Relaxed crystal structures

SrCaHf2O6 (Pmn21), relaxed in r2SCAN:
{"group": "Pmn2_1", "cell": {"a": 8.061, "b": 5.775, "c": 5.665}, "sites": [["Sr", "2a", 0, 0.78, 0.993], ["Ca", "2a", 0, 0.2998, 0.5138], ["Hf", "4b", 0.2508, 0.7526, 0.5002], ["O", "2a", 0, 0.2276, 0.1009], ["O", "2a", 0, 0.7184, 0.4246], ["O", "4b", 0.2, 0.0475, 0.7003], ["O", "4b", 0.2063, 0.5321, 0.7823]]}

SrCdHf2O6 (Pmn21), relaxed in r2SCAN:
{"group": "Pmn2_1", "cell": {"a": 8.045, "b": 5.763, "c": 5.634}, "sites": [["Sr", "2a", 0, 0.7835, 0.993], ["Cd", "2a", 0, 0.29, 0.5166], ["Hf", "4b", 0.2502, 0.748, 0.5013], ["O", "2a", 0, 0.2272, 0.1157], ["O", "2a", 0, 0.7148, 0.423], ["O", "4b", 0.1971, 0.0493, 0.6981], ["O", "4b", 0.2009, 0.5305, 0.7822]]}

SrPbHf2O6 (R3), relaxed in r2SCAN:
{"group": "R3", "cell": {"a": 5.814, "c": 14.224}, "sites": [["Pb", "3a", 0, 0, 0.28], ["Sr", "3a", 0, 0, 0.7719], ["Hf", "3a", 0, 0, 0.0155], ["Hf", "3a", 0, 0, 0.5159], ["O", "9b", 0.1103, 0.3432, 0.0907], ["O", "9b", 0.6621, 0.8856, 0.5934]]}

SrCdHf2O6 (Cmcm), relaxed in r2SCAN:
{"group": "Cmcm", "cell": {"a": 8.034, "b": 7.965, "c": 8.159}, "sites": [["Sr", "4c", 0, 0.0147, 0.25], ["Cd", "4c", 0, 0.514, 0.25], ["Hf", "8d", 0.25, 0.25, 0], ["O", "8e", 0.1904, 0, 0], ["O", "8f", 0, 0.303, 0.0633], ["O", "8g", 0.19, 0.7293, 0.25]]}

SrCaHf2O6 (Cmcm), relaxed in r2SCAN:
{"group": "Cmcm", "cell": {"a": 8.053, "b": 8.083, "c": 8.133}, "sites": [["Sr", "4c", 0, 0.0114, 0.25], ["Ca", "4c", 0, 0.5162, 0.25], ["Hf", "8d", 0.25, 0.25, 0], ["O", "8e", 0.1989, 0, 0], ["O", "8f", 0, 0.3004, 0.0531], ["O", "8g", 0.1959, 0.7359, 0.25]]}

SrHgHf2O6 (Cmcm), relaxed in r2SCAN:
{"group": "Cmcm", "cell": {"a": 8.066, "b": 8.01, "c": 8.183}, "sites": [["Sr", "4c", 0, 0.0125, 0.25], ["Hg", "4c", 0, 0.5108, 0.25], ["Hf", "8d", 0.25, 0.25, 0], ["O", "8e", 0.1935, 0, 0], ["O", "8f", 0, 0.2939, 0.0647], ["O", "8g", 0.1895, 0.7334, 0.25]]}
